Relaxed structures from a DFT study of the reaction GeCl2(g) + Cl* → GeCl3* (insertion in a surface bond) at a surface Si atom on Cl-covered Si(111)

They can include metastable forms, forms that only their symmetry keeps from distorting, and reference structures, such as a clean host or a free molecule. Many lattices were held, and may come from another functional. Learned potentials proposed many of the starting structures, and made any amorphous part.

A slab (11 Cl, 1 Ge, 9 H and 72 Si atoms), relaxed in r2SCAN+rVV10 with the first 27 atoms held:
93
Lattice="11.5311 0 0 -5.7655 9.9862 0 0 0 30" pbc="T T F"
H 0 0 6
H 3.844 0 6
H 7.687 0 6
H -1.922 3.329 6
H 1.922 3.329 6
H 5.765 3.329 6
H -3.844 6.657 6
H 0 6.657 6
H 3.844 6.657 6
Si 0 0 7.49
Si 3.844 0 7.49
Si 7.687 0 7.49
Si -1.922 3.329 7.49
Si 1.922 3.329 7.49
Si 5.765 3.329 7.49
Si -3.844 6.657 7.49
Si 0 6.657 7.49
Si 3.844 6.657 7.49
Si 0 2.219 8.275
Si 3.844 2.219 8.275
Si 7.687 2.219 8.275
Si -1.922 5.548 8.275
Si 1.922 5.548 8.275
Si 5.766 5.548 8.275
Si -3.844 8.877 8.275
Si 0 8.877 8.275
Si 3.844 8.877 8.275
Si 0.001 2.218 10.622
Si 3.845 2.219 10.622
Si 7.689 2.218 10.622
Si -1.921 5.547 10.622
Si 1.923 5.547 10.623
Si 5.767 5.548 10.622
Si -3.843 8.876 10.622
Si 0 8.876 10.623
Si 3.845 8.876 10.622
Si 1.924 1.108 11.406
Si 5.767 1.108 11.406
Si 9.611 1.108 11.406
Si 0.002 4.437 11.406
Si 3.846 4.438 11.406
Si 7.689 4.438 11.406
Si -1.921 7.765 11.407
Si 1.923 7.766 11.406
Si 5.768 7.766 11.407
Si 1.924 1.106 13.757
Si 5.768 1.107 13.757
Si 9.611 1.106 13.757
Si 0.002 4.435 13.756
Si 3.847 4.436 13.756
Si 7.69 4.438 13.756
Si -1.921 7.763 13.757
Si 1.924 7.764 13.757
Si 5.769 7.764 13.758
Si -1.92 3.326 14.539
Si 1.925 3.325 14.539
Si 5.769 3.326 14.539
Si -3.841 6.655 14.548
Si 0.002 6.654 14.541
Si 3.847 6.655 14.541
Si -5.763 9.982 14.542
Si -1.919 9.982 14.541
Si 1.925 9.983 14.541
Si -1.923 3.33 16.892
Si 1.925 3.327 16.893
Si 5.771 3.33 16.892
Si -3.84 6.653 16.904
Si 0.002 6.655 16.894
Si 3.848 6.654 16.895
Si -1.917 9.98 16.895
Si 1.924 9.983 16.895
Si 5.768 9.979 16.896
Si 0 2.216 17.648
Si 3.849 2.215 17.651
Si 7.691 2.215 17.663
Si -1.916 5.545 17.672
Si 1.925 5.546 17.659
Si 5.768 5.546 17.673
Si -3.839 8.874 17.667
Si 0.006 8.872 17.667
Si 3.845 8.872 17.666
Cl -0.02 2.221 19.717
Cl 3.866 2.219 19.718
Cl 7.691 2.216 19.722
Cl -1.903 5.539 19.73
Cl 1.922 5.547 19.72
Cl 5.752 5.537 19.73
Cl -3.837 8.883 19.729
Cl 0.009 8.864 19.726
Cl 3.841 8.868 19.725
Ge 1.882 3.084 22.552
Cl 3.577 4.444 22.827
Cl 0.229 4.497 22.819

A slab (11 Cl, 1 Ge, 9 H and 72 Si atoms), relaxed in r2SCAN+rVV10 with the first 27 atoms held:
93
Lattice="11.5311 0 0 -5.7655 9.9862 0 0 0 30" pbc="T T F"
H 0 0 6
H 3.844 0 6
H 7.687 0 6
H -1.922 3.329 6
H 1.922 3.329 6
H 5.765 3.329 6
H -3.844 6.657 6
H 0 6.657 6
H 3.844 6.657 6
Si 0 0 7.49
Si 3.844 0 7.49
Si 7.687 0 7.49
Si -1.922 3.329 7.49
Si 1.922 3.329 7.49
Si 5.765 3.329 7.49
Si -3.844 6.657 7.49
Si 0 6.657 7.49
Si 3.844 6.657 7.49
Si 0 2.219 8.275
Si 3.844 2.219 8.275
Si 7.687 2.219 8.275
Si -1.922 5.548 8.275
Si 1.922 5.548 8.275
Si 5.766 5.548 8.275
Si -3.844 8.877 8.275
Si 0 8.877 8.275
Si 3.844 8.877 8.275
Si -0.001 2.223 10.621
Si 3.847 2.225 10.621
Si 7.687 2.22 10.614
Si -1.917 5.544 10.621
Si 1.923 5.548 10.624
Si 5.763 5.546 10.621
Si -3.842 8.878 10.637
Si 0.006 8.876 10.621
Si 3.839 8.877 10.621
Si 1.924 1.125 11.404
Si 5.769 1.111 11.398
Si 9.606 1.112 11.397
Si 0.005 4.439 11.418
Si 3.842 4.442 11.418
Si 7.688 4.436 11.398
Si -1.908 7.759 11.405
Si 1.923 7.763 11.417
Si 5.754 7.762 11.404
Si 5.771 1.114 13.745
Si 9.605 1.113 13.744
Si 7.688 4.435 13.744
Si 1.925 1.142 13.754
Si 0.007 4.442 13.775
Si 3.841 4.445 13.775
Si -1.897 7.753 13.756
Si 1.92 7.762 13.774
Si 5.741 7.758 13.754
Si 0.009 0.003 14.483
Si 7.688 0.002 14.539
Si -1.922 3.329 14.539
Si 5.768 3.329 14.54
Si -3.846 6.665 14.484
Si -1.925 9.984 14.484
Si 1.926 3.359 14.603
Si 0.023 6.644 14.604
Si 3.821 6.649 14.602
Si 0.016 0.001 16.811
Si -3.845 6.673 16.813
Si -1.932 9.982 16.814
Si 7.686 0.002 16.893
Si -1.922 3.329 16.893
Si 5.771 3.329 16.894
Si 1.927 3.372 16.99
Si 0.032 6.64 16.993
Si 3.814 6.644 16.99
Si 0.002 2.196 17.631
Si 3.852 2.189 17.629
Si -1.954 5.56 17.626
Si 5.795 5.561 17.628
Si -3.843 8.879 17.611
Si -0.026 8.896 17.632
Si 3.875 8.903 17.621
Si 7.691 2.218 17.668
Si 1.925 5.554 17.976
Cl 3.875 2.024 19.672
Cl 0.001 2.068 19.678
Cl 7.692 2.218 19.727
Cl -2.115 5.624 19.668
Cl 5.914 5.625 19.675
Cl -3.844 8.879 19.666
Cl -0.149 8.968 19.678
Cl 4.016 9.01 19.663
Ge 1.928 5.566 20.59
Cl 3.545 4.568 21.585
Cl 0.257 4.659 21.582
Cl 1.978 7.463 21.59

A slab (11 Cl, 1 Ge, 9 H and 72 Si atoms), relaxed in r2SCAN+rVV10 with the first 27 atoms held:
93
Lattice="11.5311 0 0 -5.7655 9.9862 0 0 0 30" pbc="T T F"
H 0 0 6
H 3.844 0 6
H 7.687 0 6
H -1.922 3.329 6
H 1.922 3.329 6
H 5.765 3.329 6
H -3.844 6.657 6
H 0 6.657 6
H 3.844 6.657 6
Si 0 0 7.49
Si 3.844 0 7.49
Si 7.687 0 7.49
Si -1.922 3.329 7.49
Si 1.922 3.329 7.49
Si 5.765 3.329 7.49
Si -3.844 6.657 7.49
Si 0 6.657 7.49
Si 3.844 6.657 7.49
Si 0 2.219 8.275
Si 3.844 2.219 8.275
Si 7.687 2.219 8.275
Si -1.922 5.548 8.275
Si 1.922 5.548 8.275
Si 5.766 5.548 8.275
Si -3.844 8.877 8.275
Si 0 8.877 8.275
Si 3.844 8.877 8.275
Si 0 2.218 10.623
Si 3.844 2.218 10.622
Si 7.688 2.219 10.622
Si -1.922 5.547 10.623
Si 1.923 5.547 10.623
Si 5.766 5.548 10.622
Si -3.843 8.876 10.622
Si 0.001 8.877 10.623
Si 3.844 8.877 10.622
Si 1.923 1.108 11.406
Si 5.767 1.109 11.407
Si 9.61 1.109 11.407
Si 0.001 4.437 11.406
Si 3.846 4.437 11.406
Si 7.688 4.437 11.407
Si -1.921 7.767 11.407
Si 1.923 7.767 11.406
Si 5.767 7.767 11.404
Si 1.925 1.107 13.758
Si 5.767 1.108 13.759
Si 9.611 1.107 13.758
Si 0.003 4.436 13.756
Si 3.848 4.436 13.757
Si 7.688 4.437 13.758
Si -1.92 7.767 13.758
Si 1.925 7.767 13.757
Si 5.768 7.766 13.755
Si -1.919 3.327 14.539
Si 1.926 3.326 14.538
Si 5.768 3.326 14.546
Si -3.841 6.656 14.54
Si 0.003 6.656 14.539
Si 3.848 6.656 14.539
Si -5.763 9.983 14.541
Si -1.918 9.985 14.546
Si 1.923 9.985 14.545
Si 1.929 3.327 16.892
Si 5.767 3.326 16.902
Si 9.61 3.325 16.894
Si 0.004 6.659 16.891
Si 3.847 6.655 16.893
Si 7.686 6.656 16.894
Si -1.918 9.985 16.902
Si 1.922 9.984 16.9
Si 5.768 9.978 16.894
Si 0.005 2.215 17.647
Si 3.846 2.217 17.674
Si 7.69 2.217 17.668
Si -1.919 5.546 17.651
Si 1.924 5.546 17.656
Si 5.767 5.545 17.668
Si -3.839 8.873 17.668
Si 0.002 8.874 17.673
Si 3.844 8.873 17.666
Cl 0.016 2.194 19.716
Cl 3.829 2.226 19.732
Cl 7.7 2.223 19.729
Cl 5.764 5.547 19.727
Cl -1.924 5.566 19.719
Cl 1.927 5.553 19.717
Cl -3.837 8.87 19.726
Cl 0.004 8.858 19.731
Cl 3.842 8.868 19.725
Ge -0.228 4.26 22.526
Cl 1.833 3.559 22.787
Cl 0.074 6.417 22.787

A slab (11 Cl, 1 Ge, 9 H and 72 Si atoms), relaxed in r2SCAN+rVV10 with the first 27 atoms held:
93
Lattice="11.5311 0 0 -5.7655 9.9862 0 0 0 30" pbc="T T F"
H 0 0 6
H 3.844 0 6
H 7.687 0 6
H -1.922 3.329 6
H 1.922 3.329 6
H 5.765 3.329 6
H -3.844 6.657 6
H 0 6.657 6
H 3.844 6.657 6
Si 0 0 7.49
Si 3.844 0 7.49
Si 7.687 0 7.49
Si -1.922 3.329 7.49
Si 1.922 3.329 7.49
Si 5.765 3.329 7.49
Si -3.844 6.657 7.49
Si 0 6.657 7.49
Si 3.844 6.657 7.49
Si 0 2.219 8.275
Si 3.844 2.219 8.275
Si 7.687 2.219 8.275
Si -1.922 5.548 8.275
Si 1.922 5.548 8.275
Si 5.766 5.548 8.275
Si -3.844 8.877 8.275
Si 0 8.877 8.275
Si 3.844 8.877 8.275
Si 0 2.219 10.622
Si 3.844 2.219 10.622
Si 7.688 2.219 10.623
Si -1.922 5.547 10.623
Si 1.922 5.548 10.623
Si 5.766 5.548 10.622
Si -3.844 8.877 10.621
Si 0 8.877 10.623
Si 3.844 8.877 10.622
Si 1.922 1.109 11.406
Si 5.766 1.11 11.407
Si 9.61 1.109 11.408
Si 0 4.437 11.406
Si 3.845 4.438 11.406
Si 7.688 4.438 11.407
Si -1.922 7.767 11.405
Si 1.923 7.767 11.406
Si 5.767 7.768 11.406
Si 1.921 1.108 13.757
Si 5.767 1.108 13.758
Si 9.61 1.109 13.759
Si -0.001 4.437 13.757
Si 3.846 4.437 13.756
Si 7.689 4.438 13.759
Si -1.922 7.767 13.754
Si 1.923 7.767 13.757
Si 5.768 7.768 13.758
Si 0.001 -0.001 14.547
Si 7.689 -0.001 14.543
Si -1.921 3.328 14.545
Si 1.923 3.327 14.538
Si 5.768 3.327 14.544
Si -3.842 6.657 14.542
Si 0 6.658 14.537
Si 3.846 6.656 14.538
Si -1.921 9.985 14.54
Si 0 0 16.902
Si 7.689 -0.001 16.898
Si -1.92 3.328 16.901
Si 1.92 3.324 16.89
Si 5.769 3.327 16.899
Si -3.838 6.658 16.897
Si 0.001 6.657 16.89
Si 3.846 6.661 16.89
Si -1.92 9.98 16.895
Si 1.926 5.546 17.646
Si 0.001 2.219 17.673
Si 3.843 2.215 17.653
Si 7.69 2.217 17.671
Si -1.917 5.546 17.669
Si 5.768 5.549 17.655
Si -3.843 8.875 17.669
Si 0.003 8.874 17.666
Si 3.843 8.876 17.672
Cl 0.013 2.237 19.73
Cl 3.831 2.203 19.72
Cl 7.689 2.215 19.73
Cl -1.911 5.556 19.727
Cl 1.891 5.56 19.714
Cl 5.771 5.566 19.723
Cl -3.844 8.87 19.728
Cl 0.003 8.866 19.724
Cl 3.834 8.852 19.728
Ge 3.638 4.552 22.439
Cl 3.416 6.7 22.83
Cl 1.599 3.873 22.881
